Relaxed structures from a DFT study of SiCl4 adsorbed on GaN(0001), with OH on three in four of the top Ga atoms and H2O on the rest

They can include metastable forms and reference structures, such as a clean host or a free molecule. Learned potentials proposed many of the starting structures, and made any amorphous part.

A slab (Cl4Ga48H24N48O12Si), relaxed in r2SCAN+rVV10 with the first 57 atoms held:
137
Lattice="11.0056 0 0 -5.5028 9.5311 0 0 0 33" pbc="T T F"
H 1.828 0.011 5
H -0.904 1.588 5.001
H 1.827 3.166 5.001
H 7.331 3.188 5
H 4.599 4.765 5.001
H 7.33 6.343 5
H 1.828 6.365 5.001
H -0.904 7.942 5.001
H 1.827 9.52 5.001
N 7.339 0.003 6.021
N 4.586 1.588 5.954
N 10.085 1.588 6.021
N 1.836 3.18 6.021
N 7.339 3.174 6.02
N -0.917 4.766 5.954
N 4.582 4.765 6.021
N -3.667 6.357 6.02
N 1.836 6.351 6.021
N -0.921 7.942 6.021
N 4.586 7.942 5.954
N -3.667 9.528 6.02
Ga 3.708 0.068 6.604
Ga 0.917 1.588 6.64
Ga 6.341 1.589 6.604
Ga 3.708 3.109 6.604
Ga -1.795 3.245 6.604
Ga 0.839 4.766 6.604
Ga 6.42 4.765 6.64
Ga -1.795 6.286 6.604
Ga 3.708 6.422 6.604
Ga 0.917 7.942 6.64
Ga 6.342 7.943 6.604
Ga 3.708 9.463 6.603
N 3.668 0 8.56
N 9.171 0 8.56
N 0.917 1.589 8.56
N 6.42 1.589 8.56
N -1.834 3.177 8.56
N 3.668 3.177 8.56
N 0.917 4.766 8.56
N 6.42 4.766 8.56
N -1.834 6.354 8.56
N 3.668 6.354 8.56
N -4.586 7.943 8.56
N 0.917 7.943 8.56
Ga 1.834 0 9.198
Ga 7.337 0 9.198
Ga -0.917 1.589 9.198
Ga 4.586 1.589 9.198
Ga 1.834 3.177 9.198
Ga 7.337 3.177 9.198
Ga -0.917 4.766 9.198
Ga 4.586 4.766 9.198
Ga -3.668 6.354 9.198
Ga 1.834 6.354 9.198
Ga -0.917 7.943 9.198
Ga 4.586 7.943 9.198
N 4.598 1.595 11.144
N 10.084 1.582 11.143
N 1.833 3.168 11.131
N 7.337 3.166 11.144
N -0.918 4.767 11.134
N 4.579 4.778 11.132
N 7.339 6.343 11.127
N -0.906 7.939 11.142
N 4.576 7.955 11.149
N -3.664 9.527 11.126
N 7.334 0.001 11.167
N 1.829 6.364 11.155
Ga 3.678 0.002 11.768
Ga 9.165 0.007 11.833
Ga 0.914 1.577 11.768
Ga 6.421 1.588 11.832
Ga -1.829 3.18 11.789
Ga 3.672 3.184 11.774
Ga 0.914 4.758 11.769
Ga 6.412 4.755 11.769
Ga -1.833 6.353 11.782
Ga 3.67 6.365 11.8
Ga 6.42 7.934 11.753
Ga 0.914 7.952 11.829
N 3.681 0.004 13.694
N 0.928 1.559 13.7
N -1.818 3.19 13.722
N 3.668 3.196 13.705
N 0.918 4.742 13.708
N 6.402 4.754 13.687
N -1.844 6.351 13.724
N -4.571 7.927 13.68
N 9.167 0.018 13.806
N 6.417 1.594 13.815
N 3.668 6.38 13.758
N 0.909 7.951 13.805
Ga 1.843 3.158 14.29
Ga 1.833 6.335 14.321
Ga 7.322 6.335 14.287
Ga -3.647 9.513 14.279
Ga -0.894 1.618 14.402
Ga 4.558 1.6 14.387
Ga 7.353 3.2 14.37
Ga -0.914 4.771 14.381
Ga 4.587 4.768 14.387
Ga -0.947 7.948 14.396
Ga 4.62 7.956 14.393
Ga 7.338 0.008 14.482
O 4.033 1.538 16.139
O 7.702 3.583 16.138
O 5.167 7.973 16.142
O -0.46 1.858 16.161
O 1.904 2.896 16.184
O 4.806 4.794 16.191
O -0.619 5.078 16.193
O 1.675 5.934 16.155
O 7.261 6.029 16.193
O -1.369 7.871 16.186
O -3.669 9.249 16.18
O 7.29 0.011 16.315
H 2.731 2.294 16.349
H 7.458 4.98 16.291
H 0.675 5.55 16.322
H 1.031 2.438 16.416
H -4.533 8.722 16.371
H -2.848 8.721 16.407
H -1.161 5.823 16.506
H 6.32 6.106 16.47
H -1.162 2.191 16.734
H 3.986 4.819 16.696
H 4.7 1.756 16.819
H 7.159 3.124 16.813
H 4.49 7.952 16.848
H -0.774 8.328 16.798
H 2.023 6.52 16.886
Si 7.309 0.081 17.915
Cl 6.178 2.023 18.195
Cl 2.988 7.554 18.173
Cl 8.93 0.942 18.873
Cl 0.235 8.629 18.878

A slab (Cl4Ga48H24N48O12Si), relaxed in r2SCAN+rVV10 with the first 57 atoms held:
137
Lattice="11.0056 0 0 -5.5028 9.5311 0 0 0 33" pbc="T T F"
H 1.828 0.011 5
H -0.904 1.588 5.001
H 1.827 3.166 5.001
H 7.331 3.188 5
H 4.599 4.765 5.001
H 7.33 6.343 5
H 1.828 6.365 5.001
H -0.904 7.942 5.001
H 1.827 9.52 5.001
N 7.339 0.003 6.021
N 4.586 1.588 5.954
N 10.085 1.588 6.021
N 1.836 3.18 6.021
N 7.339 3.174 6.02
N -0.917 4.766 5.954
N 4.582 4.765 6.021
N -3.667 6.357 6.02
N 1.836 6.351 6.021
N -0.921 7.942 6.021
N 4.586 7.942 5.954
N -3.667 9.528 6.02
Ga 3.708 0.068 6.604
Ga 0.917 1.588 6.64
Ga 6.341 1.589 6.604
Ga 3.708 3.109 6.604
Ga -1.795 3.245 6.604
Ga 0.839 4.766 6.604
Ga 6.42 4.765 6.64
Ga -1.795 6.286 6.604
Ga 3.708 6.422 6.604
Ga 0.917 7.942 6.64
Ga 6.342 7.943 6.604
Ga 3.708 9.463 6.603
N 3.668 0 8.56
N 9.171 0 8.56
N 0.917 1.589 8.56
N 6.42 1.589 8.56
N -1.834 3.177 8.56
N 3.668 3.177 8.56
N 0.917 4.766 8.56
N 6.42 4.766 8.56
N -1.834 6.354 8.56
N 3.668 6.354 8.56
N -4.586 7.943 8.56
N 0.917 7.943 8.56
Ga 1.834 0 9.198
Ga 7.337 0 9.198
Ga -0.917 1.589 9.198
Ga 4.586 1.589 9.198
Ga 1.834 3.177 9.198
Ga 7.337 3.177 9.198
Ga -0.917 4.766 9.198
Ga 4.586 4.766 9.198
Ga -3.668 6.354 9.198
Ga 1.834 6.354 9.198
Ga -0.917 7.943 9.198
Ga 4.586 7.943 9.198
N -0.912 1.602 11.132
N 1.836 3.173 11.143
N 7.336 3.164 11.144
N -0.917 4.775 11.141
N 4.587 4.77 11.142
N 7.339 6.34 11.134
N 1.829 6.356 11.141
N -0.913 7.941 11.144
N 4.585 7.955 11.136
N -3.666 9.525 11.131
N 4.589 1.591 11.154
N 1.824 9.528 11.15
Ga 9.168 0.021 11.771
Ga 0.92 1.575 11.777
Ga 6.418 1.583 11.825
Ga -1.831 3.191 11.79
Ga 3.671 3.178 11.785
Ga 0.913 4.764 11.786
Ga 6.428 4.753 11.785
Ga -1.837 6.358 11.804
Ga 3.665 6.368 11.765
Ga -4.579 7.931 11.769
Ga 0.914 7.938 11.815
Ga -1.835 9.528 11.791
N 9.179 0.041 13.705
N 0.933 1.566 13.708
N -1.829 3.203 13.724
N 6.421 4.733 13.719
N 0.92 4.754 13.733
N -1.852 6.36 13.748
N 3.677 6.388 13.711
N 6.423 7.919 13.702
N -1.844 9.528 13.724
N 6.412 1.571 13.801
N 3.67 3.199 13.752
N 0.917 7.921 13.766
Ga 1.824 3.163 14.303
Ga 4.597 4.792 14.286
Ga 4.597 7.982 14.268
Ga -0.899 1.625 14.357
Ga 4.558 1.579 14.394
Ga 7.359 3.164 14.403
Ga -0.917 4.78 14.403
Ga 1.848 6.335 14.386
Ga 7.32 6.337 14.384
Ga -0.934 7.946 14.401
Ga -3.669 9.508 14.374
Ga 1.856 9.506 14.4
O 4.203 1.658 16.206
O -0.625 1.808 16.164
O 1.882 2.864 16.223
O 7.647 3.298 16.218
O -0.705 5.082 16.201
O 4.591 5.069 16.204
O 2.176 6.095 16.186
O 6.97 6.23 16.201
O -1.005 8.179 16.218
O 4.666 8.23 16.191
O -3.964 9.368 16.195
O 2.226 9.358 16.199
H 2.711 2.301 16.403
H 3.715 5.527 16.422
H 5.4 5.641 16.401
H 3.844 8.748 16.433
H 5.524 8.741 16.389
H 1.05 2.371 16.462
H 7.405 5.427 16.533
H 4.28 0.769 16.588
H 9.565 2.11 16.587
H 1.428 5.634 16.595
H -3.324 8.747 16.573
H 1.562 8.814 16.644
H 7.001 2.817 16.749
H -1.222 4.467 16.732
H -0.948 7.317 16.655
Cl 6.087 1.466 18.89
Cl 9.338 0.873 19.159
Cl 1.686 7.89 19.156
Si 7.494 0.277 19.732
Cl 7.346 0.398 21.745

A slab (Cl4Ga48H24N48O12Si), relaxed in r2SCAN+rVV10 with the first 57 atoms held:
137
Lattice="11.0056 0 0 -5.5028 9.5311 0 0 0 33" pbc="T T F"
H 1.828 0.011 5
H -0.904 1.588 5.001
H 1.827 3.166 5.001
H 7.331 3.188 5
H 4.599 4.765 5.001
H 7.33 6.343 5
H 1.828 6.365 5.001
H -0.904 7.942 5.001
H 1.827 9.52 5.001
N 7.339 0.003 6.021
N 4.586 1.588 5.954
N 10.085 1.588 6.021
N 1.836 3.18 6.021
N 7.339 3.174 6.02
N -0.917 4.766 5.954
N 4.582 4.765 6.021
N -3.667 6.357 6.02
N 1.836 6.351 6.021
N -0.921 7.942 6.021
N 4.586 7.942 5.954
N -3.667 9.528 6.02
Ga 3.708 0.068 6.604
Ga 0.917 1.588 6.64
Ga 6.341 1.589 6.604
Ga 3.708 3.109 6.604
Ga -1.795 3.245 6.604
Ga 0.839 4.766 6.604
Ga 6.42 4.765 6.64
Ga -1.795 6.286 6.604
Ga 3.708 6.422 6.604
Ga 0.917 7.942 6.64
Ga 6.342 7.943 6.604
Ga 3.708 9.463 6.603
N 3.668 0 8.56
N 9.171 0 8.56
N 0.917 1.589 8.56
N 6.42 1.589 8.56
N -1.834 3.177 8.56
N 3.668 3.177 8.56
N 0.917 4.766 8.56
N 6.42 4.766 8.56
N -1.834 6.354 8.56
N 3.668 6.354 8.56
N -4.586 7.943 8.56
N 0.917 7.943 8.56
Ga 1.834 0 9.198
Ga 7.337 0 9.198
Ga -0.917 1.589 9.198
Ga 4.586 1.589 9.198
Ga 1.834 3.177 9.198
Ga 7.337 3.177 9.198
Ga -0.917 4.766 9.198
Ga 4.586 4.766 9.198
Ga -3.668 6.354 9.198
Ga 1.834 6.354 9.198
Ga -0.917 7.943 9.198
Ga 4.586 7.943 9.198
N -0.918 1.59 11.146
N 4.581 1.593 11.144
N 1.831 3.173 11.141
N 7.339 3.17 11.139
N -0.917 4.768 11.144
N 4.589 4.774 11.138
N 1.835 6.347 11.137
N 7.337 6.346 11.132
N -0.916 7.942 11.139
N 4.581 7.964 11.146
N -3.662 9.527 11.133
N 1.831 9.528 11.152
Ga 9.165 0.017 11.814
Ga 0.919 1.575 11.783
Ga 6.41 1.589 11.79
Ga -1.831 3.183 11.798
Ga 3.668 3.184 11.779
Ga 0.913 4.762 11.795
Ga 6.427 4.759 11.78
Ga -1.838 6.355 11.794
Ga 3.671 6.371 11.774
Ga -4.58 7.938 11.774
Ga 0.915 7.928 11.787
Ga -1.83 9.53 11.798
N 3.685 0 13.741
N 0.931 1.566 13.711
N 6.401 1.584 13.74
N -1.835 3.186 13.739
N 3.671 3.206 13.732
N 6.426 4.743 13.715
N 0.916 4.752 13.748
N -1.848 6.354 13.732
N 3.687 6.389 13.715
N -4.578 7.93 13.7
N 0.919 7.905 13.719
N 9.151 0.032 13.805
Ga 1.835 3.162 14.308
Ga 4.602 4.791 14.296
Ga 4.612 7.968 14.333
Ga 1.786 9.509 14.337
Ga -0.889 1.624 14.414
Ga 4.575 1.596 14.401
Ga 7.342 3.164 14.369
Ga -0.93 4.776 14.407
Ga 1.854 6.335 14.384
Ga 7.333 6.347 14.38
Ga -0.924 7.926 14.38
Ga -3.651 9.511 14.373
O 4.195 1.696 16.196
O -0.526 1.958 16.178
O 1.913 2.898 16.217
O -0.903 5.065 16.213
O 4.665 5.08 16.204
O 2.271 6.213 16.171
O 7.039 6.262 16.193
O -0.787 7.957 16.214
O 4.915 8.11 16.208
O -3.817 9.364 16.197
O 1.406 9.399 16.182
H 2.771 2.382 16.414
H 3.841 5.598 16.445
H 5.521 5.583 16.414
H 5.851 8.489 16.36
H 0.658 8.769 16.415
H 1.094 2.368 16.456
Cl 7.298 3.056 16.566
H -3.297 5.713 16.624
H -0.852 7.049 16.556
H -3.015 9.004 16.601
H 4.944 1.96 16.745
H -0.917 4.227 16.694
H 1.545 5.88 16.713
H 9.921 1.47 16.809
H 4.268 8.665 16.808
H 2.212 9.447 16.869
O 8.916 0.025 17.564
Si 8.868 0.134 19.15
Cl 9.473 1.984 19.764
Cl 1.461 9.361 19.816
Cl 4.592 8.286 20.01

A slab (Ga48H24N48O12), relaxed in r2SCAN+rVV10 with the first 57 atoms held:
132
Lattice="11.0056 0 0 -5.5028 9.5311 0 0 0 29" pbc="T T F"
H 1.828 0.011 5
H -0.904 1.588 5.001
H 1.827 3.166 5.001
H 7.331 3.188 5
H 4.599 4.765 5.001
H 7.33 6.343 5
H 1.828 6.365 5.001
H -0.904 7.942 5.001
H 1.827 9.52 5.001
N 7.339 0.003 6.021
N 4.586 1.588 5.954
N 10.085 1.588 6.021
N 1.836 3.18 6.021
N 7.339 3.174 6.02
N -0.917 4.766 5.954
N 4.582 4.765 6.021
N -3.667 6.357 6.02
N 1.836 6.351 6.021
N -0.921 7.942 6.021
N 4.586 7.942 5.954
N -3.667 9.528 6.02
Ga 3.708 0.068 6.604
Ga 0.917 1.588 6.64
Ga 6.341 1.589 6.604
Ga 3.708 3.109 6.604
Ga -1.795 3.245 6.604
Ga 0.839 4.766 6.604
Ga 6.42 4.765 6.64
Ga -1.795 6.286 6.604
Ga 3.708 6.422 6.604
Ga 0.917 7.942 6.64
Ga 6.342 7.943 6.604
Ga 3.708 9.463 6.603
N 3.668 0 8.56
N 9.171 0 8.56
N 0.917 1.589 8.56
N 6.42 1.589 8.56
N -1.834 3.177 8.56
N 3.668 3.177 8.56
N 0.917 4.766 8.56
N 6.42 4.766 8.56
N -1.834 6.354 8.56
N 3.668 6.354 8.56
N -4.586 7.943 8.56
N 0.917 7.943 8.56
Ga 1.834 0 9.198
Ga 7.337 0 9.198
Ga -0.917 1.589 9.198
Ga 4.586 1.589 9.198
Ga 1.834 3.177 9.198
Ga 7.337 3.177 9.198
Ga -0.917 4.766 9.198
Ga 4.586 4.766 9.198
Ga -3.668 6.354 9.198
Ga 1.834 6.354 9.198
Ga -0.917 7.943 9.198
Ga 4.586 7.943 9.198
N -0.916 1.595 11.136
N 4.593 1.596 11.15
N 1.837 3.174 11.145
N 7.337 3.164 11.142
N -0.912 4.767 11.141
N 4.58 4.776 11.137
N 7.337 6.34 11.132
N 1.828 6.36 11.145
N -0.914 7.942 11.139
N 4.583 7.953 11.137
N -3.668 9.527 11.137
N 1.829 9.526 11.151
Ga 3.676 0.003 11.774
Ga 9.169 0.011 11.796
Ga 0.913 1.583 11.773
Ga 6.424 1.58 11.822
Ga -1.832 3.184 11.794
Ga 3.677 3.186 11.789
Ga 6.415 4.749 11.774
Ga 0.919 4.768 11.792
Ga -1.833 6.352 11.78
Ga 3.663 6.371 11.791
Ga 0.912 7.942 11.819
Ga 6.416 7.928 11.763
N 3.669 0.01 13.712
N 9.177 0.03 13.731
N 0.927 1.571 13.718
N -1.827 3.19 13.731
N 3.68 3.204 13.745
N 6.41 4.737 13.7
N 0.925 4.753 13.745
N -1.844 6.347 13.721
N 3.664 6.397 13.727
N 6.429 7.912 13.705
N 6.42 1.573 13.79
N 0.89 7.933 13.768
Ga 1.843 3.168 14.297
Ga 7.332 6.318 14.295
Ga -3.663 9.51 14.274
Ga -0.91 1.607 14.383
Ga 4.576 1.597 14.383
Ga 7.35 3.168 14.384
Ga -0.916 4.77 14.393
Ga 4.587 4.809 14.361
Ga 1.839 6.352 14.404
Ga -0.95 7.944 14.381
Ga 4.592 7.976 14.371
Ga 1.846 9.505 14.434
O 4.242 1.698 16.2
O -0.554 1.864 16.175
O 1.928 2.885 16.219
O 7.569 3.352 16.207
O -0.849 5.119 16.195
O 4.779 5.065 16.18
O 7.103 6.047 16.216
O 2.007 6.337 16.224
O -1.36 8.067 16.185
O 4.957 8.188 16.171
O -3.71 9.266 16.195
O 2.064 9.424 16.241
H 6.094 5.79 16.331
H 2.775 2.349 16.411
H 7.526 5.168 16.411
H -2.914 8.69 16.409
H -4.608 8.804 16.382
H 1.104 2.395 16.482
H 3.994 5.515 16.534
H 1.245 5.879 16.608
H -1.232 7.199 16.599
H 1.816 8.543 16.561
H 4.22 8.647 16.601
H 4.434 0.866 16.652
H 9.645 1.895 16.704
H 6.823 2.989 16.701
H -0.999 4.319 16.711
